Relaxed surfaces of CsRbHf6Sc4N12 (P2/m)

Miller indices refer to the conventional cell with roughly a = 5.6 Å, b = 3.2 Å, c = 17.3 Å, beta = 90.0°. A slab's termination, or an adsorbate's site, needn't be the most stable one. Unless it was free, the lattice is the bulk crystal's, which may come from another functional.

A (001) slab (2 Cs, 12 Hf, 24 N, 2 Rb and 8 Sc atoms), relaxed in r2SCAN with the first 28 atoms held:
48
Lattice="6.4719 0 0 3.2311 5.6077 0 0 0 33.7149" pbc="T T F"
N 4.841 2.798 12.989
N 8.081 2.8 12.99
N 6.46 5.604 12.99
N 9.693 5.602 12.989
Sc 3.23 1.866 14.252
Sc 6.465 1.866 14.251
Sc 4.845 4.67 14.251
Sc 8.081 4.67 14.252
N 1.608 0.93 15.589
N 4.845 0.93 15.59
N 3.224 3.734 15.59
N 6.46 3.733 15.589
Hf 4.844 2.8 16.857
Hf 8.08 2.8 16.857
Hf 6.46 5.604 16.857
Hf 9.696 5.604 16.857
N 3.229 1.866 18.126
N 6.464 1.866 18.125
N 4.844 4.67 18.125
N 8.08 4.67 18.126
Sc 1.608 0.929 19.463
Sc 4.844 0.929 19.464
Sc 3.223 3.733 19.464
Sc 6.459 3.733 19.463
N 4.847 2.802 20.726
N 8.08 2.799 20.725
N 6.459 5.603 20.725
N 9.699 5.605 20.726
Cs 4.833 2.805 8.256
Rb 1.602 0.931 8.371
N 3.217 1.859 10.593
N 6.47 1.86 10.594
N 4.842 4.679 10.594
N 8.078 4.668 10.617
Hf 4.844 0.918 11.508
Hf 3.214 3.738 11.508
Hf 6.469 3.739 11.508
Hf 1.608 0.93 11.586
Hf 3.229 1.866 22.129
Hf 6.465 1.877 22.207
Hf 4.854 4.665 22.207
Hf 8.071 4.665 22.207
N 1.62 0.937 23.122
N 4.839 0.936 23.121
N 3.226 3.725 23.121
N 6.462 3.736 23.098
Rb 3.235 1.865 25.344
Cs 3.236 5.598 25.459

A (10-3) slab (3 Cs, 18 Hf, 36 N, 3 Rb and 12 Sc atoms), relaxed in r2SCAN with the first 28 atoms held:
72
Lattice="3.2384 0 0 0 24.1355 0 0 0 28.4571" pbc="T T F"
Hf 1.619 14.575 12.208
N 0 15.927 12.218
N 1.619 22.611 12.218
Hf 0 23.949 12.215
N 1.619 1.493 12.541
Sc 0 3.05 12.747
N 1.619 4.659 13.01
Hf 0 6.219 13.221
Rb 1.619 18.287 13.221
N 1.619 7.78 13.431
Sc 0 9.389 13.694
N 1.619 10.946 13.9
Hf 0 12.625 14.227
N 1.619 13.963 14.223
N 0 20.647 14.223
Hf 1.619 22 14.233
N 0 23.675 14.556
Sc 1.619 1.1 14.759
N 0 2.708 15.022
Hf 1.619 4.27 15.233
Cs 0 16.338 15.233
N 0 5.832 15.443
Sc 1.619 7.44 15.707
N 0 9.001 15.91
Hf 1.619 10.676 16.233
N 0 12.028 16.243
N 1.619 18.712 16.243
Hf 0 20.05 16.239
Rb 1.619 23.916 7.625
N 1.619 2.494 8.228
Hf 0 3.777 8.442
N 1.619 5.41 8.586
Sc 0 6.912 8.848
N 1.619 8.533 9.043
Hf 0 10.067 9.354
N 1.619 11.517 9.471
Sc 0 13.274 9.769
N 1.619 14.653 9.938
N 0 0.458 10.174
Hf 1.619 1.741 10.235
Hf 0 16.54 10.248
N 1.619 17.762 10.222
Cs 0 20.413 10.408
N 0 3.469 10.514
Sc 1.619 5.046 10.816
N 0 6.598 11
Hf 1.619 8.121 11.257
N 0 9.727 11.417
Sc 1.619 11.346 11.738
N 0 12.85 11.887
N 1.619 21.781 16.569
Sc 0 23.28 16.715
N 1.619 0.767 17.038
Hf 0 2.373 17.199
N 1.619 3.894 17.455
Sc 0 5.44 17.635
Rb 1.619 14.28 17.804
N 1.619 7.028 17.941
Hf 0 8.738 18.207
N 0 16.864 18.247
Hf 1.619 18.092 18.225
N 1.619 10.032 18.279
N 0 19.974 18.526
Sc 1.619 21.353 18.686
N 0 23.114 18.986
Hf 1.619 0.426 19.101
N 0 1.962 19.413
Sc 1.619 3.578 19.605
N 0 5.092 19.873
Hf 1.619 6.711 20.01
N 0 8.009 20.227
Cs 0 10.812 20.839

A (112) slab (4 Cs, 24 Hf, 48 N, 4 Rb and 16 Sc atoms), relaxed in r2SCAN with the first 36 atoms held:
96
Lattice="6.4719 0 0 3.2264 18.2219 0 0 0 26.7702" pbc="T T F"
N 3.233 10.604 11.553
N 6.469 10.605 11.554
N 1.613 2.58 11.901
N 4.844 2.566 11.894
Cs 0 0 12.051
Rb 3.236 0 12.051
Hf 1.613 9.111 12.051
Hf 4.849 9.111 12.051
N 8.086 15.642 12.202
N 4.854 15.656 12.209
N 3.229 7.617 12.549
N 6.465 7.618 12.549
Hf 3.235 14.437 12.796
Hf 6.467 14.442 12.796
Sc 1.614 6.055 13.028
Sc 4.85 6.055 13.028
N 4.849 12.791 13.243
N 8.088 12.791 13.246
N 3.229 4.567 13.527
N 6.461 4.567 13.525
Sc 3.228 11.302 13.742
Sc 6.464 11.303 13.743
Hf 1.611 2.916 13.975
Hf 4.843 2.921 13.974
N 4.849 9.741 14.221
N 8.085 9.74 14.221
N 3.224 1.702 14.561
N 6.464 1.716 14.568
Hf 3.229 8.247 14.719
Hf 6.465 8.247 14.719
Rb 4.842 17.358 14.719
Cs 8.078 17.358 14.719
N 3.233 14.792 14.876
N 6.465 14.778 14.869
N 1.608 6.753 15.216
N 4.845 6.753 15.217
Cs 1.61 0.426 7.982
N 3.225 6.09 8.44
N 6.47 6.09 8.439
Sc 3.231 12.932 8.644
Sc 6.47 12.919 8.638
Hf 1.612 4.788 8.739
Hf 4.847 4.815 8.742
Rb 4.842 1.048 9.005
N 4.85 11.443 8.992
N 8.086 11.444 8.994
N 3.233 3.383 9.202
N 6.461 3.383 9.207
Hf 3.232 10.007 9.533
Hf 6.468 10.004 9.534
N 3.242 16.58 9.571
N 6.459 16.65 9.642
N 1.613 8.625 9.982
N 4.85 8.624 9.982
Hf 4.862 15.519 10.117
Hf 8.076 15.537 10.09
Sc 3.226 6.921 10.217
Sc 6.47 6.921 10.216
N 6.465 13.598 10.544
N 3.236 13.587 10.555
N 1.611 5.418 10.84
N 4.848 5.427 10.839
Hf 3.223 3.686 11.208
Hf 6.47 3.695 11.21
Sc 4.85 12.247 11.162
Sc 8.086 12.25 11.162
Sc 3.228 5.111 15.608
Sc 6.464 5.107 15.608
Hf 4.855 13.671 15.562
Hf 8.08 13.663 15.56
N 3.23 11.931 15.931
N 6.467 11.939 15.931
N 1.613 3.76 16.226
N 4.842 3.77 16.215
Sc 4.851 10.437 16.553
Sc 8.08 10.437 16.554
Hf 3.216 1.838 16.653
Hf 6.474 1.821 16.68
N 3.228 8.733 16.788
N 6.465 8.733 16.788
N 1.619 0.708 17.128
N 4.836 0.778 17.199
Hf 1.61 7.353 17.236
Hf 4.845 7.35 17.238
N 4.845 13.975 17.568
N 8.089 13.975 17.563
N 3.228 5.915 17.778
N 6.464 5.914 17.776
Rb 3.236 16.31 17.766
Hf 3.231 12.543 18.029
Hf 6.466 12.569 18.031
Sc 1.608 4.439 18.132
Sc 4.847 4.425 18.126
N 4.853 11.267 18.33
N 8.08 11.268 18.332
Cs 6.468 16.932 18.789

A (10-3) slab (3 Cs, 18 Hf, 36 N, 3 Rb and 12 Sc atoms), relaxed in r2SCAN with the first 27 atoms held:
72
Lattice="3.2384 0 0 0 24.1355 0 0 0 29.4634" pbc="T T F"
N 0 9.731 12.425
Sc 1.619 11.339 12.688
N 0 12.899 12.891
Hf 1.619 14.575 13.215
N 0 15.927 13.224
N 1.619 22.611 13.224
Hf 0 23.949 13.221
N 1.619 1.493 13.547
Sc 0 3.05 13.753
N 1.619 4.659 14.017
Hf 0 6.219 14.227
Rb 1.619 18.287 14.227
N 1.619 7.78 14.437
Sc 0 9.389 14.7
N 1.619 10.946 14.906
Hf 0 12.625 15.233
N 1.619 13.963 15.229
N 0 20.647 15.229
Hf 1.619 22 15.239
N 0 23.675 15.562
Sc 1.619 1.1 15.765
N 0 2.708 16.029
Hf 1.619 4.27 16.239
Cs 0 16.338 16.239
N 0 5.832 16.45
Sc 1.619 7.44 16.713
N 0 9.001 16.916
Cs 0 1.297 6.955
N 1.619 2.523 9.145
Hf 0 3.871 9.459
N 1.619 5.425 9.591
Sc 0 6.95 9.864
Rb 1.619 22.762 9.86
N 1.619 8.545 10.039
Hf 0 10.065 10.348
N 1.619 11.526 10.467
Sc 0 13.281 10.769
N 1.619 14.674 10.924
N 0 0.456 11.175
Hf 1.619 1.771 11.178
Hf 0 16.496 11.25
N 1.619 17.742 11.232
N 0 3.455 11.493
Cs 0 20.146 11.647
Sc 1.619 5.066 11.839
N 0 6.608 12.012
Hf 1.619 8.121 12.261
N 0 12.039 17.226
Hf 0 20.013 17.245
Hf 1.619 10.731 17.293
N 1.619 18.713 17.253
N 1.619 21.777 17.56
Sc 0 23.265 17.719
N 1.619 0.766 18.039
Hf 0 2.363 18.2
N 1.619 3.887 18.451
Sc 0 5.496 18.669
N 1.619 7.002 18.948
Rb 1.619 14.128 19.003
N 1.619 10.061 19.234
Hf 1.619 18.069 19.241
Hf 0 8.839 19.334
N 0 16.855 19.263
N 0 19.966 19.519
Sc 1.619 21.34 19.68
N 0 23.1 19.98
Hf 1.619 0.413 20.102
N 0 1.936 20.397
Sc 1.619 3.59 20.618
N 0 5.024 20.858
Hf 1.619 6.728 21.045
N 0 7.936 21.226

A (10-3) slab (5 Cs, 30 Hf, 60 N, 5 Rb and 20 Sc atoms), relaxed in r2SCAN with the first 27 atoms held:
120
Lattice="3.2384 0 0 0 24.1355 0 0 0 37.5125" pbc="T T F"
N 0 5.832 16.45
Sc 1.619 7.44 16.713
N 0 9.001 16.916
Hf 1.619 10.676 17.239
N 0 12.028 17.249
N 1.619 18.712 17.249
Hf 0 20.05 17.245
N 1.619 21.729 17.572
Sc 0 23.287 17.778
N 1.619 0.76 18.041
Hf 0 2.321 18.251
Rb 1.619 14.388 18.251
N 1.619 3.881 18.462
Sc 0 5.49 18.725
N 1.619 7.047 18.931
Hf 0 8.726 19.257
N 1.619 10.065 19.254
N 0 16.748 19.254
Hf 1.619 18.101 19.264
N 0 19.776 19.587
Sc 1.619 21.337 19.79
N 0 22.945 20.053
Hf 1.619 0.371 20.264
Cs 0 12.439 20.264
N 0 1.933 20.474
Sc 1.619 3.541 20.738
N 0 5.102 20.941
Cs 0 0.493 7.734
Cs 0 18.519 8.217
N 1.619 2.44 9.184
Hf 0 3.774 9.496
N 1.619 5.343 9.62
Sc 0 6.861 9.907
N 1.619 8.454 10.081
Hf 0 9.951 10.399
N 1.619 17.387 10.374
N 1.619 11.426 10.494
Rb 1.619 22.06 10.586
Sc 0 13.062 10.757
N 1.619 14.487 10.841
Hf 0 16.226 10.912
N 0 0.332 11.159
Hf 1.619 1.645 11.206
N 0 3.384 11.521
Sc 1.619 4.995 11.872
N 0 6.535 12.041
Hf 1.619 8.056 12.319
N 0 9.673 12.466
Sc 1.619 11.272 12.783
N 0 12.827 12.887
N 0 15.929 12.964
Hf 1.619 14.565 13.121
N 1.619 22.602 13.235
Rb 1.619 18.813 13.311
Hf 0 23.898 13.266
N 1.619 1.47 13.5
Sc 0 3.002 13.778
N 1.619 4.6 14.06
Hf 0 6.193 14.258
N 1.619 7.76 14.517
Sc 0 9.348 14.745
N 1.619 10.937 14.925
Hf 0 12.655 15.241
N 1.619 13.987 15.161
N 0 20.629 15.226
Hf 1.619 21.935 15.215
N 0 23.675 15.546
Sc 1.619 1.072 15.78
N 0 2.695 16.025
Cs 0 16.606 15.958
Hf 1.619 4.256 16.239
Hf 1.619 6.785 21.281
N 0 8.128 21.266
N 1.619 14.806 21.272
Hf 0 16.142 21.253
N 1.619 17.835 21.579
Sc 0 19.399 21.787
N 1.619 21.033 22.04
Hf 0 22.581 22.29
Rb 1.619 10.307 22.422
N 1.619 0.003 22.491
Sc 0 1.65 22.799
N 1.619 3.156 22.96
N 1.619 6.153 23.249
Hf 0 4.851 23.314
N 0 12.824 23.292
Hf 1.619 14.153 23.271
N 0 15.887 23.586
Sc 1.619 17.456 23.752
N 0 19.065 24.003
Hf 1.619 20.636 24.25
N 0 22.222 24.47
Cs 0 8.207 24.726
Sc 1.619 23.878 24.811
N 0 1.238 24.992
N 0 4.302 25.329
Hf 0 12.176 25.327
Hf 1.619 2.988 25.394
N 1.619 10.854 25.371
N 1.619 13.958 25.593
Sc 0 15.483 25.72
N 1.619 17.118 26.044
Hf 0 18.732 26.189
N 1.619 20.254 26.466
Sc 0 21.843 26.68
N 1.619 23.396 27
N 1.619 2.311 27.324
Hf 0 1.066 27.428
Hf 1.619 10.308 27.403
Rb 1.619 6.229 27.474
N 0 9.083 27.519
N 0 12.183 27.582
Sc 1.619 13.589 27.712
N 0 15.316 27.987
Hf 1.619 16.784 28.101
N 0 18.29 28.4
Sc 1.619 19.944 28.619
N 0 21.383 28.885
Hf 1.619 23.063 29.085
N 0 0.148 29.292

A (10-1) slab (2 Cs, 12 Hf, 24 N, 2 Rb and 8 Sc atoms), relaxed in r2SCAN with the first 22 atoms held:
48
Lattice="3.2384 0 0 0 18.2129 0 0 0 29.4261" pbc="T T F"
Sc 0 9.58 12.404
Hf 1.619 1.2 12.647
N 1.619 8.021 12.878
N 0 18.195 13.236
Hf 0 6.528 13.38
Rb 1.619 15.635 13.38
N 0 13.075 13.523
N 1.619 5.035 13.881
Hf 1.619 11.857 14.112
Sc 0 3.476 14.355
N 0 10.211 14.563
N 1.619 1.988 14.859
Sc 1.619 8.722 15.071
Hf 0 0.337 15.308
N 0 7.163 15.545
N 1.619 17.351 15.903
Hf 1.619 5.669 16.046
Cs 0 14.775 16.046
N 1.619 12.199 16.19
N 0 4.175 16.548
Hf 0 11 16.784
Sc 1.619 2.616 17.022
N 0 14.308 8.063
Hf 1.619 13.328 8.697
N 0 11.654 9.397
Cs 0 16.504 9.494
Sc 1.619 10.382 9.869
N 0 8.714 10.345
N 1.619 13.896 10.753
Hf 1.619 7.356 10.866
N 0 5.846 11.254
Hf 0 12.758 11.401
Sc 1.619 4.318 11.825
N 1.619 11.014 11.94
N 0 2.771 12.211
N 1.619 9.399 17.184
N 0 1.196 17.485
Sc 0 7.888 17.598
Hf 1.619 17.678 18.047
N 1.619 6.353 18.164
Hf 0 4.844 18.559
N 0 16.54 18.688
N 1.619 3.496 19.08
Sc 0 1.83 19.565
Rb 1.619 14.049 19.837
N 1.619 0.571 20.031
Hf 0 17.095 20.757
N 1.619 16.141 21.39
